Relaxed structures from a DFT study of these cases:
- bis(ethylbenzene)molybdenum adsorbed on a full inhibitor layer of (dimethylamino)trimethylsilane (bound by SiMe3(NMe2) + H* → SiC3H9* + C2H7N; 2.8 per nm²), less one molecule per cell, on amorphous SiO2 with 4.1 OH per nm²
- the reaction O-H* + Mo(PhEt)2 → O-Mo(PhEt)(PhEt·H)* (Mo(PhEt)2 = bis(ethylbenzene)molybdenum) at a full inhibitor layer of (dimethylamino)trimethylsilane (bound by SiMe3(NMe2) + H* → SiC3H9* + C2H7N; 2.8 per nm²), less one molecule per cell, on amorphous SiO2 with 4.1 OH per nm²
- bis(ethylbenzene)molybdenum adsorbed on a full inhibitor layer of (dimethylamino)trimethylsilane (bound by SiMe3(NMe2) + H* → SiC3H9* + C2H7N; 2.8 per nm²) on amorphous SiO2 with 4.1 OH per nm²
- the reaction O-H* + Mo(PhEt)2 → O-Mo(PhEt)(PhEt·H)* (Mo(PhEt)2 = bis(ethylbenzene)molybdenum) at a full inhibitor layer of (dimethylamino)trimethylsilane (bound by SiMe3(NMe2) + H* → SiC3H9* + C2H7N; 2.8 per nm²) on amorphous SiO2 with 4.1 OH per nm²

They can include metastable forms and reference structures, such as a clean host or a free molecule. Learned potentials proposed many of the starting structures, and made any amorphous part.

A slab (C28H64MoO60Si33), relaxed in r2SCAN+rVV10 with the first 34 atoms held:
186
Lattice="12.0481 0 0 -0.1842 12.0409 0 0 0 32.5" pbc="T T F"
H 6.495 8.504 6
H 1.397 2.37 6.221
H 5.891 4.253 6.189
H 11.44 11.547 6.236
O 0.269 11.591 6.618
O 0.771 2.226 6.933
O 8.161 3.645 7.092
H 10.633 4.226 7.212
Si 6.606 3.958 7.436
Si 6.571 8.685 7.449
Si 0.771 0.764 7.654
O 7.192 10.182 7.744
H 2.94 4.14 7.884
Si 9.444 3.98 8.027
O 5.941 2.668 8.148
O 7.549 7.546 8.092
O 5.076 8.57 8.086
O 2.237 0.405 8.21
O 6.488 5.182 8.481
O 9.145 0.083 8.704
O 11.695 0.874 8.784
O 9.067 5.368 8.81
O 3.884 10.753 8.875
O 9.703 2.679 8.951
Si 7.654 6.183 8.968
Si 7.948 10.878 9.001
Si 3.326 0.06 9.347
Si 10.2 1.178 9.301
Si 4.285 9.267 9.312
O 8.806 9.659 9.647
O 2.968 8.441 9.835
O 6.863 11.426 10.101
O 5.329 9.28 10.562
O 2.308 11.819 10.685
Si 3.003 4.3 9.329
O 2.992 5.895 9.468
O 4.466 1.167 9.662
Si 5.351 2.522 9.654
O 4.374 3.753 9.985
O 1.801 3.583 10.147
O 7.299 6.454 10.515
Si 2.837 7.023 10.584
O 6.543 2.649 10.747
O 10.336 1.104 10.908
Si 9.216 9.499 11.216
O 1.398 6.773 11.3
O 10.689 10.042 11.534
O 11.75 3.264 11.562
O 4.136 7.03 11.577
O 9.043 3.197 11.739
Si 1.318 3.307 11.671
O 9.024 7.977 11.695
Si 7.113 11.491 11.718
Si 10.449 2.379 11.917
Si 7.695 7.084 11.935
Si 4.985 8.389 11.908
Si 7.598 2.48 11.956
Si 2.006 0.286 12.136
O 7.898 0.896 12.063
O 8.199 10.381 12.095
O 1.993 1.922 12.221
O 0.313 11.856 12.389
O 6.425 7.958 12.518
O 1.738 4.563 12.64
Si 1.183 6.097 12.775
O 5.91 11.242 12.777
O 4.025 9.246 12.872
Si 11.385 10.666 12.857
O 8.032 5.971 13.038
O 2.75 11.59 13.248
O 10.674 1.892 13.429
O 7.044 2.904 13.419
O 0.22 9.429 13.425
O 11.754 6.04 13.451
O 1.94 7.2 13.708
Si 3.383 10.264 13.95
O 10.321 11.351 13.896
Si 1.149 8.482 14.364
Si 5.923 11.362 14.42
Si 10.17 0.804 14.512
Si 8.362 6.2 14.62
H 4.191 3.511 14.659
H 5.086 5.035 14.748
H 6.684 7.659 14.731
O 6.04 0.889 14.792
O 8.614 1.18 14.809
Si 7.214 1.993 14.766
O 9.74 7.054 14.756
Si 11.259 6.541 14.944
O 2.341 9.436 14.872
H 1.533 2.25 14.972
O 4.535 10.739 14.958
O 7.136 10.598 15.136
C 4.528 4.301 15.336
O 7.126 7.013 15.293
H 1.262 11.568 15.272
O 8.663 4.84 15.397
O 0.131 7.816 15.428
H 7.976 4.214 15.691
H 3.636 4.799 15.728
O 10.909 0.976 15.916
H 0.646 3.426 15.935
C 1.238 2.512 15.994
O 6.963 2.956 16.043
O 11.411 5.388 16.042
H 9.489 8.926 16.198
C 1.042 11.57 16.339
H 10.005 10.599 16.423
H 2.155 2.73 16.544
H 0.456 10.674 16.558
Si 0.305 1.079 16.724
Si 5.566 3.627 16.723
Si 7.575 10.408 16.747
C 9.331 9.826 16.791
H 1.993 11.484 16.873
H 4.361 1.475 17.065
H 6.431 8.229 17.084
H 10.138 2.947 17.247
H 2.451 9.05 17.339
H 8.436 0.689 17.378
H 6.762 5.706 17.37
H 6.687 0.489 17.509
C 6.389 9.215 17.545
H 5.361 9.582 17.487
C 4.667 2.318 17.691
Si 11.062 5.229 17.667
C 7.461 12.032 17.661
H 8.913 4.054 17.844
H 9.238 6.915 17.773
H 9.609 9.606 17.826
C 6.144 4.964 17.876
C 9.956 3.759 17.953
H 3.769 2.751 18.141
H 10.813 7.649 18.118
H 1.202 4.176 18.226
H 5.274 5.487 18.282
C 10.198 6.761 18.271
C 2.256 8.696 18.344
H 1.269 5.938 18.359
H 5.281 1.937 18.51
C 0.647 5.059 18.545
H 4.141 7.635 18.509
H 0.328 9.683 18.51
C 11.983 1.157 18.555
H 6.633 9.1 18.605
H 10.919 0.983 18.729
H 6.703 4.551 18.719
H 7.556 11.837 18.734
H 4.797 11.493 18.828
H 0.194 2.11 19.017
H 10.092 3.368 18.964
C 3.213 7.89 19.009
C 1.058 9.055 19.006
H 0.487 0.366 19.07
H 2.772 0.539 19.247
H 10.005 6.674 19.345
H 0.499 4.992 19.626
H 3.531 4.802 19.724
C 4.293 11.349 19.776
C 3.039 11.962 20.014
C 2.983 7.423 20.332
C 0.816 8.602 20.326
Mo 2.811 9.704 20.323
H 4.968 6.711 20.603
H 5.837 10.058 20.59
C 3.614 5.033 20.788
H -0.099 8.881 20.836
C 4.882 10.537 20.776
C 3.968 6.507 21
C 1.773 7.785 20.979
H 4.373 4.377 21.221
H 2.654 4.793 21.248
C 2.373 11.752 21.244
H 1.589 0.165 21.421
H 1.589 7.443 21.992
C 4.223 10.309 22.011
H 4.001 6.725 22.071
C 2.96 10.924 22.233
H 5.5 8.719 22.622
C 4.874 9.487 23.085
H 2.438 10.744 23.167
H 6.51 10.861 23.474
H 4.102 8.963 23.657
C 5.72 10.347 24.026
H 5.106 11.109 24.511
H 6.187 9.741 24.804

A slab (C28H64MoO60Si33), relaxed in r2SCAN+rVV10 with the first 34 atoms held:
186
Lattice="12.0481 0 0 -0.1842 12.0409 0 0 0 32.5" pbc="T T F"
H 6.495 8.504 6
H 1.397 2.37 6.221
H 5.891 4.253 6.189
H 11.44 11.547 6.236
O 0.269 11.591 6.618
O 0.771 2.226 6.933
O 8.161 3.645 7.092
H 10.633 4.226 7.212
Si 6.606 3.958 7.436
Si 6.571 8.685 7.449
Si 0.771 0.764 7.654
O 7.192 10.182 7.744
H 2.94 4.14 7.884
Si 9.444 3.98 8.027
O 5.941 2.668 8.148
O 7.549 7.546 8.092
O 5.076 8.57 8.086
O 2.237 0.405 8.21
O 6.488 5.182 8.481
O 9.145 0.083 8.704
O 11.695 0.874 8.784
O 9.067 5.368 8.81
O 3.884 10.753 8.875
O 9.703 2.679 8.951
Si 7.654 6.183 8.968
Si 7.948 10.878 9.001
Si 3.326 0.06 9.347
Si 10.2 1.178 9.301
Si 4.285 9.267 9.312
O 8.806 9.659 9.647
O 2.968 8.441 9.835
O 6.863 11.426 10.101
O 5.329 9.28 10.562
O 2.308 11.819 10.685
Si 3.003 4.303 9.326
O 2.996 5.897 9.466
O 4.466 1.167 9.662
Si 5.349 2.522 9.653
O 4.371 3.752 9.985
O 1.795 3.59 10.139
O 7.301 6.463 10.513
Si 2.839 7.023 10.583
O 6.536 2.647 10.751
O 10.334 1.109 10.909
Si 9.22 9.501 11.214
O 1.397 6.775 11.295
O 10.687 10.062 11.525
O 11.743 3.273 11.551
O 4.136 7.029 11.577
O 9.029 3.198 11.741
Si 1.311 3.313 11.663
O 9.03 7.98 11.699
Si 7.112 11.484 11.721
Si 10.442 2.39 11.911
Si 7.698 7.088 11.935
Si 4.986 8.389 11.908
Si 7.588 2.474 11.962
Si 2.016 0.293 12.137
O 7.892 0.892 12.064
O 8.204 10.38 12.096
O 1.993 1.928 12.208
O 0.325 11.86 12.398
O 6.426 7.957 12.52
O 1.732 4.567 12.634
Si 1.177 6.1 12.769
O 5.924 11.219 12.794
O 4.016 9.245 12.864
Si 11.381 10.679 12.853
O 8.037 5.963 13.023
O 2.771 11.607 13.248
O 10.672 1.912 13.424
O 7.028 2.884 13.427
O 11.745 6.041 13.44
O 0.195 9.426 13.417
O 1.929 7.205 13.705
Si 3.385 10.267 13.944
O 10.329 11.375 13.896
Si 1.135 8.49 14.354
Si 5.942 11.325 14.441
Si 10.176 0.828 14.512
Si 8.363 6.135 14.611
H 1.515 2.261 14.728
H 4.207 3.582 14.663
O 6.051 0.854 14.808
O 8.618 1.177 14.813
Si 7.209 1.973 14.773
O 9.723 7.016 14.772
H 6.663 7.564 14.82
H 5.119 5.084 14.873
Si 11.255 6.534 14.936
O 2.319 9.455 14.852
O 4.544 10.705 14.964
O 7.154 10.566 15.161
H 1.042 11.457 15.18
O 8.693 4.745 15.326
O 7.107 6.875 15.326
C 4.537 4.321 15.397
O 0.114 7.819 15.417
H 0.691 3.479 15.698
H 7.998 4.164 15.685
C 1.277 2.561 15.753
H 3.643 4.807 15.8
O 10.925 1.036 15.911
O 11.442 5.381 16.033
O 6.952 2.928 16.056
H 9.65 9.028 16.056
H 2.225 2.786 16.245
C 1.055 11.623 16.256
H 10.124 10.7 16.363
Si 0.379 1.175 16.599
H 2.481 7.041 16.579
H 3.898 8.093 16.639
H 2.103 11.62 16.564
C 9.479 9.891 16.699
Si 7.695 10.387 16.746
H 0.556 10.773 16.727
Si 5.542 3.549 16.756
H 4.352 1.369 16.918
C 3.184 7.54 17.25
H 6.751 8.123 17.173
H 10.06 2.989 17.317
H 8.393 0.723 17.372
H 6.641 5.628 17.549
H 6.684 0.334 17.637
C 4.618 2.174 17.607
C 6.653 9.117 17.606
H 5.601 9.403 17.586
Si 11.122 5.23 17.662
H 1.942 9.259 17.668
H 9.789 9.622 17.713
C 7.518 11.984 17.695
H 8.901 4.214 17.811
H 3.737 6.769 17.79
H 9.412 7.019 17.794
H 3.696 2.567 18.047
C 9.914 3.848 17.973
C 6.114 4.791 18.012
H 1.21 4.037 18.124
H 11.026 7.673 18.089
C 2.45 8.467 18.222
H 1.385 5.777 18.332
C 10.372 6.819 18.277
C 0.2 1.341 18.441
H 5.211 1.751 18.421
H 3.322 11.086 18.419
C 0.714 4.933 18.5
H 5.256 5.203 18.549
H 1.673 7.903 18.75
H 6.94 9.062 18.661
H 7.719 11.769 18.749
H 11.628 0.519 18.814
H 11.817 2.275 18.79
H 6.77 4.326 18.752
H 1.192 1.234 18.891
H 9.979 3.504 19.009
C 3.38 9.076 19.234
C 3.755 10.444 19.18
H 10.191 6.762 19.355
H -0.123 10.053 19.446
H 0.585 4.816 19.58
H 9.584 9.413 20.108
C 4.681 10.982 20.109
H 4.949 12.031 20.062
C 3.947 8.257 20.247
H 11.878 8.472 20.205
H 3.652 7.213 20.309
C 11.736 9.539 20.396
H 0.914 0.008 20.738
C 10.295 9.795 20.844
H 10.109 10.864 20.973
C 5.25 10.149 21.103
C 4.881 8.784 21.172
Mo 2.98 10.031 21.284
C 0.7 9.988 21.41
C 1.124 11.344 21.461
H 10.092 9.304 21.798
H 5.951 10.559 21.821
H 5.298 8.147 21.944
H 0.914 8.039 22.338
H 2.57 0.771 22.443
C 1.223 9.079 22.369
C 2.059 11.778 22.431
C 2.161 9.506 23.341
C 2.586 10.857 23.368
H 2.561 8.797 24.057
H 3.313 11.183 24.102

A slab (C28H64MoO60Si33), relaxed in r2SCAN+rVV10 with the first 34 atoms held:
186
Lattice="12.0481 0 0 -0.1842 12.0409 0 0 0 32.5" pbc="T T F"
H 6.495 8.504 6
H 1.397 2.37 6.221
H 5.891 4.253 6.189
H 11.44 11.547 6.236
O 0.269 11.591 6.618
O 0.771 2.226 6.933
O 8.161 3.645 7.092
H 10.633 4.226 7.212
Si 6.606 3.958 7.436
Si 6.571 8.685 7.449
Si 0.771 0.764 7.654
O 7.192 10.182 7.744
H 2.94 4.14 7.884
Si 9.444 3.98 8.027
O 5.941 2.668 8.148
O 7.549 7.546 8.092
O 5.076 8.57 8.086
O 2.237 0.405 8.21
O 6.488 5.182 8.481
O 9.145 0.083 8.704
O 11.695 0.874 8.784
O 9.067 5.368 8.81
O 3.884 10.753 8.875
O 9.703 2.679 8.951
Si 7.654 6.183 8.968
Si 7.948 10.878 9.001
Si 3.326 0.06 9.347
Si 10.2 1.178 9.301
Si 4.285 9.267 9.312
O 8.806 9.659 9.647
O 2.968 8.441 9.835
O 6.863 11.426 10.101
O 5.329 9.28 10.562
O 2.308 11.819 10.685
Si 3.003 4.3 9.328
O 2.988 5.895 9.469
O 4.466 1.167 9.662
Si 5.351 2.523 9.654
O 4.374 3.754 9.984
O 1.8 3.581 10.145
O 7.297 6.459 10.513
Si 2.836 7.023 10.585
O 6.542 2.648 10.748
O 10.335 1.104 10.909
Si 9.218 9.5 11.216
O 1.397 6.774 11.304
O 10.688 10.046 11.539
O 11.749 3.264 11.56
O 4.136 7.029 11.576
O 9.04 3.196 11.74
Si 1.317 3.307 11.669
O 9.025 7.979 11.695
Si 7.112 11.489 11.718
Si 10.448 2.38 11.917
Si 7.694 7.088 11.933
Si 4.984 8.388 11.907
Si 7.596 2.478 11.958
Si 2.009 0.286 12.137
O 7.895 0.894 12.065
O 8.202 10.383 12.095
O 1.994 1.921 12.219
O 0.316 11.856 12.393
O 6.425 7.959 12.519
O 1.738 4.563 12.637
Si 1.181 6.096 12.778
O 5.911 11.232 12.776
O 4.02 9.242 12.87
Si 11.386 10.669 12.863
O 8.031 5.969 13.029
O 2.755 11.59 13.247
O 10.676 1.896 13.429
O 7.043 2.899 13.421
O 0.215 9.428 13.431
O 11.754 6.034 13.455
O 1.936 7.198 13.714
Si 3.382 10.26 13.95
O 10.329 11.359 13.907
Si 1.145 8.48 14.369
Si 5.927 11.35 14.419
Si 10.177 0.813 14.519
H 4.184 3.522 14.64
Si 8.361 6.177 14.613
O 6.045 0.878 14.789
O 8.619 1.18 14.815
Si 7.215 1.985 14.765
H 1.512 2.267 14.841
H 5.111 5.024 14.755
O 9.732 7.04 14.758
H 6.669 7.619 14.758
Si 11.254 6.535 14.947
O 2.337 9.436 14.873
O 4.538 10.728 14.958
O 7.143 10.589 15.135
C 4.531 4.297 15.329
O 7.119 6.966 15.305
H 1.285 11.583 15.251
O 8.669 4.801 15.358
O 0.124 7.813 15.43
H 7.977 4.196 15.681
H 3.647 4.81 15.718
H 0.647 3.461 15.806
O 10.921 1 15.922
C 1.248 2.553 15.864
O 6.956 2.942 16.046
O 11.404 5.384 16.048
H 9.521 8.944 16.167
C 1.067 11.609 16.318
H 2.18 2.79 16.379
H 10.026 10.618 16.416
H 0.458 10.732 16.55
Si 0.349 1.139 16.668
Si 5.545 3.59 16.718
Si 7.597 10.403 16.742
C 9.357 9.835 16.773
H 2.015 11.509 16.852
H 4.355 1.42 16.991
H 6.516 8.199 17.114
H 10.01 2.984 17.309
H 2.723 8.932 17.322
H 8.445 0.687 17.371
H 6.695 5.677 17.416
H 5.392 9.527 17.444
H 6.699 0.474 17.524
C 6.429 9.197 17.544
C 4.632 2.256 17.64
Si 11.059 5.233 17.674
C 7.479 12.024 17.661
H 8.843 4.202 17.801
H 9.308 6.986 17.796
H 9.639 9.601 17.804
C 6.1 4.904 17.906
C 9.856 3.84 17.967
H 3.714 2.673 18.066
H 10.913 7.668 18.109
H 1.135 4.05 18.213
H 5.22 5.39 18.334
H 1.309 5.807 18.347
C 10.27 6.804 18.283
C 2.468 8.564 18.309
H 0.536 9.558 18.372
C 0.085 1.286 18.503
H 5.223 1.87 18.473
C 0.638 4.965 18.538
H 4.335 7.494 18.573
H 6.641 9.122 18.614
H 6.677 4.48 18.732
H 7.592 11.825 18.731
H 11.595 2.177 18.813
H 11.584 0.41 18.861
C 1.232 8.921 18.904
H 1.054 1.29 19.008
H 9.916 3.494 19.003
C 3.377 7.739 19.019
H 5.031 11.319 18.996
H 2.977 0.353 19.188
H 10.09 6.734 19.36
H 0.496 4.904 19.62
H 3.576 4.611 19.8
C 4.443 11.184 19.894
C 3.17 11.794 20.007
C 0.912 8.45 20.201
C 3.076 7.27 20.326
Mo 2.905 9.55 20.324
H 5.03 6.502 20.678
H -0.03 8.73 20.659
C 3.617 4.873 20.859
C 1.829 7.633 20.905
H 5.899 9.898 20.869
C 4.013 6.34 21.045
C 4.932 10.382 20.954
H 1.585 0.007 21.241
C 2.387 11.599 21.171
H 4.329 4.206 21.348
H 2.627 4.682 21.278
H 1.589 7.288 21.906
H 4.018 6.584 22.111
C 4.144 10.19 22.117
C 2.859 10.787 22.238
H 4.51 9.557 22.919
H 0.989 10.628 23.241
C 2.053 10.628 23.494
H 2.272 9.654 23.941
H 2.293 0.676 24.081
C 2.346 11.739 24.504
H 3.403 11.744 24.777
H 1.759 11.611 25.415

A slab (C12H44O60Si33), relaxed in r2SCAN+rVV10 with the first 34 atoms held:
149
Lattice="12.0481 0 0 -0.1842 12.0409 0 0 0 27.5" pbc="T T F"
H 6.495 8.504 6
H 1.397 2.37 6.221
H 5.891 4.253 6.189
H 11.44 11.547 6.235
O 0.269 11.591 6.618
O 0.771 2.226 6.933
O 8.161 3.645 7.092
H 10.633 4.226 7.212
Si 6.606 3.958 7.436
Si 6.571 8.685 7.449
Si 0.771 0.764 7.654
O 7.192 10.182 7.743
H 2.94 4.14 7.884
Si 9.444 3.98 8.027
O 5.941 2.668 8.148
O 7.549 7.546 8.092
O 5.076 8.57 8.086
O 2.237 0.405 8.21
O 6.488 5.182 8.481
O 9.145 0.083 8.704
O 11.695 0.874 8.784
O 9.067 5.368 8.81
O 3.884 10.753 8.875
O 9.703 2.679 8.951
Si 7.654 6.183 8.968
Si 7.948 10.878 9
Si 3.326 0.06 9.347
Si 10.2 1.178 9.301
Si 4.285 9.267 9.312
O 8.806 9.659 9.647
O 2.968 8.441 9.835
O 6.863 11.426 10.101
O 5.329 9.28 10.562
O 2.308 11.819 10.685
Si 3.008 4.298 9.328
O 3.026 5.894 9.454
O 4.472 1.161 9.663
Si 5.357 2.517 9.658
O 4.372 3.741 9.991
O 1.793 3.603 10.149
O 7.295 6.458 10.513
Si 2.855 7.018 10.57
O 6.545 2.644 10.761
O 10.334 1.098 10.91
Si 9.208 9.49 11.215
O 1.412 6.768 11.27
O 10.68 10.045 11.512
O 11.747 3.251 11.582
O 4.142 7.03 11.576
Si 1.316 3.312 11.674
O 9.019 7.97 11.703
Si 7.107 11.481 11.719
O 9.047 3.179 11.768
Si 10.453 2.357 11.939
Si 7.685 7.08 11.939
Si 4.98 8.394 11.912
Si 7.598 2.467 11.975
Si 1.997 0.293 12.127
O 7.893 0.882 12.075
O 8.191 10.37 12.097
O 1.996 1.926 12.211
O 0.303 11.86 12.375
O 6.42 7.961 12.523
O 1.736 4.569 12.642
Si 1.187 6.107 12.743
Si 11.386 10.658 12.832
O 5.898 11.228 12.772
O 4.007 9.242 12.877
O 8.006 5.954 13.034
O 2.739 11.597 13.237
O 10.686 1.855 13.449
O 7.053 2.88 13.445
O 11.734 6.081 13.355
O 0.221 9.412 13.376
O 1.942 7.204 13.69
Si 3.357 10.271 13.944
O 10.332 11.315 13.9
Si 1.138 8.482 14.339
Si 5.907 11.339 14.415
Si 10.188 0.763 14.533
Si 8.345 6.148 14.619
O 9.727 6.994 14.746
O 6.057 0.861 14.802
O 8.635 1.148 14.831
Si 7.235 1.96 14.786
H 4.145 3.215 14.777
H 4.925 4.802 14.793
H 6.672 7.607 14.758
H 1.885 1.002 14.942
Si 11.26 6.519 14.87
O 2.291 9.476 14.869
O 4.506 10.746 14.953
O 7.098 10.543 15.133
O 7.119 6.961 15.315
C 4.441 4.048 15.42
O 8.654 4.78 15.378
O 0.105 7.803 15.38
H 1.299 2.536 15.58
H 7.97 4.175 15.717
H 3.526 4.491 15.825
O 10.933 0.89 15.945
C 1.626 1.531 15.861
O 11.502 5.322 15.904
H 0.102 10.318 16.041
O 6.984 2.902 16.081
H 9.851 10.141 16.296
H 2.542 1.621 16.445
H 9.143 8.536 16.358
Si 0.289 0.64 16.794
Si 5.569 3.498 16.791
C 9.126 9.519 16.822
Si 7.458 10.302 16.757
C 0.399 10.852 16.942
H 6.017 8.293 17.031
H 1.449 10.628 17.135
H 4.604 1.252 17.271
H 6.575 5.708 17.311
H 8.561 0.502 17.367
H 10.222 2.993 17.354
H 1.535 3.869 17.542
C 6.116 9.261 17.522
H 5.151 9.77 17.478
H 6.805 0.474 17.554
Si 11.448 5.157 17.557
C 7.53 11.926 17.672
C 4.799 2.165 17.838
H 9.181 4.324 17.847
H 11.854 10.442 17.762
C 6.098 4.907 17.878
H 1.792 5.587 17.851
H 9.46 9.42 17.858
C 10.167 3.879 17.989
C 1.143 4.736 18.076
H 9.921 7.028 18.085
H 11.593 7.598 18.052
H 3.847 2.525 18.239
C 10.948 6.768 18.349
H 5.223 5.333 18.376
C 0.112 1.261 18.539
H 0.15 2.341 18.644
H 6.349 9.076 18.575
H 5.438 1.912 18.687
H 6.787 4.566 18.654
H 7.64 11.711 18.74
H 11.225 0.908 18.979
H 10.249 3.562 19.032
H 0.932 0.837 19.127
H 1.217 4.537 19.148
H 10.992 6.674 19.438

A slab (C12H44O60Si33), relaxed in r2SCAN+rVV10 with the first 34 atoms held:
149
Lattice="12.0481 0 0 -0.1842 12.0409 0 0 0 27.5" pbc="T T F"
H 6.495 8.504 6
H 1.397 2.37 6.221
H 5.891 4.253 6.189
H 11.44 11.547 6.235
O 0.269 11.591 6.618
O 0.771 2.226 6.933
O 8.161 3.645 7.092
H 10.633 4.226 7.212
Si 6.606 3.958 7.436
Si 6.571 8.685 7.449
Si 0.771 0.764 7.654
O 7.192 10.182 7.743
H 2.94 4.14 7.884
Si 9.444 3.98 8.027
O 5.941 2.668 8.148
O 7.549 7.546 8.092
O 5.076 8.57 8.086
O 2.237 0.405 8.21
O 6.488 5.182 8.481
O 9.145 0.083 8.704
O 11.695 0.874 8.784
O 9.067 5.368 8.81
O 3.884 10.753 8.875
O 9.703 2.679 8.951
Si 7.654 6.183 8.968
Si 7.948 10.878 9
Si 3.326 0.06 9.347
Si 10.2 1.178 9.301
Si 4.285 9.267 9.312
O 8.806 9.659 9.647
O 2.968 8.441 9.835
O 6.863 11.426 10.101
O 5.329 9.28 10.562
O 2.308 11.819 10.685
Si 3.001 4.305 9.332
O 3.005 5.9 9.475
O 4.472 1.163 9.664
Si 5.356 2.521 9.659
O 4.366 3.744 9.988
O 1.783 3.619 10.156
O 7.316 6.463 10.52
Si 2.846 7.028 10.59
O 6.543 2.657 10.764
O 10.338 1.102 10.908
Si 9.224 9.492 11.203
O 1.411 6.788 11.317
O 10.707 10.05 11.424
O 11.752 3.258 11.606
O 4.138 7.039 11.59
Si 1.32 3.331 11.685
O 9.034 7.98 11.717
Si 7.12 11.476 11.715
O 9.052 3.176 11.78
Si 10.459 2.353 11.946
Si 4.985 8.401 11.918
Si 7.6 2.467 11.974
Si 7.704 7.082 11.952
Si 2.016 0.323 12.124
O 7.894 0.883 12.057
O 8.221 10.381 12.09
O 2.023 1.954 12.211
O 0.311 11.91 12.341
O 6.423 7.949 12.531
O 1.742 4.583 12.66
Si 11.425 10.663 12.735
Si 1.195 6.119 12.792
O 5.922 11.206 12.775
O 4 9.261 12.868
O 8.051 5.954 13.04
O 0.33 9.438 13.198
O 2.762 11.647 13.243
O 10.696 1.819 13.444
O 7.057 2.856 13.453
O 11.761 6.069 13.456
O 1.944 7.223 13.741
O 10.338 11.249 13.803
Si 3.37 10.307 13.934
Si 1.149 8.557 14.28
Si 5.937 11.305 14.419
Si 10.193 0.677 14.475
Si 8.401 6.038 14.634
O 6.079 0.827 14.81
O 8.644 1.071 14.778
Si 7.264 1.916 14.777
H 4.257 3.098 14.809
O 9.743 6.929 14.835
H 6.631 7.364 14.834
H 4.883 4.751 14.904
O 2.275 9.55 14.858
Si 11.308 6.604 14.95
O 4.527 10.732 14.953
O 7.121 10.49 15.127
H 1.814 1.34 15.272
O 8.783 4.635 15.299
O 0.025 8.018 15.3
O 7.137 6.749 15.375
C 4.475 3.924 15.491
H 8.116 4.067 15.725
O 10.932 0.708 15.879
H 1.022 2.791 15.892
H 3.523 4.249 15.917
O 7.057 2.836 16.096
O 11.767 5.613 16.137
H 9.818 9.774 16.092
C 1.433 1.819 16.18
H 2.661 6.314 16.255
H 0.124 10.329 16.548
H 9.055 8.312 16.707
Si 7.484 10.231 16.746
H 2.29 1.983 16.834
Si 5.644 3.399 16.837
C 9.128 9.389 16.846
Si 0.135 0.73 16.951
H 2.19 7.821 17.035
H 5.978 8.265 17.006
H 1.678 10.969 17.064
C 2.222 6.737 17.161
C 0.601 11.04 17.225
H 8.652 0.401 17.333
H 4.618 1.17 17.291
H 6.579 5.633 17.367
H 6.896 0.431 17.507
Si 0.534 6.029 17.544
C 6.114 9.224 17.509
H 5.164 9.762 17.483
C 7.6 11.858 17.645
H 9.567 9.577 17.83
C 4.889 2.051 17.877
C 6.175 4.795 17.936
H 11.477 8.205 17.948
H 2.91 6.527 17.985
H 1.273 3.706 18.066
H 0.389 10.701 18.242
H 3.979 2.438 18.344
H 10.835 2.241 18.376
C 11.435 1.345 18.54
H 5.321 5.164 18.51
C 11.572 7.267 18.496
C 0.733 4.502 18.579
H 6.932 4.459 18.649
H 6.352 9.013 18.556
H 5.557 1.741 18.683
H 10.567 6.892 18.706
H 7.696 11.66 18.717
H 10.771 0.568 18.931
H 11.817 4.107 18.895
H 0.134 1.563 19.305
H 1.294 4.761 19.481
H 0.005 7.485 19.454
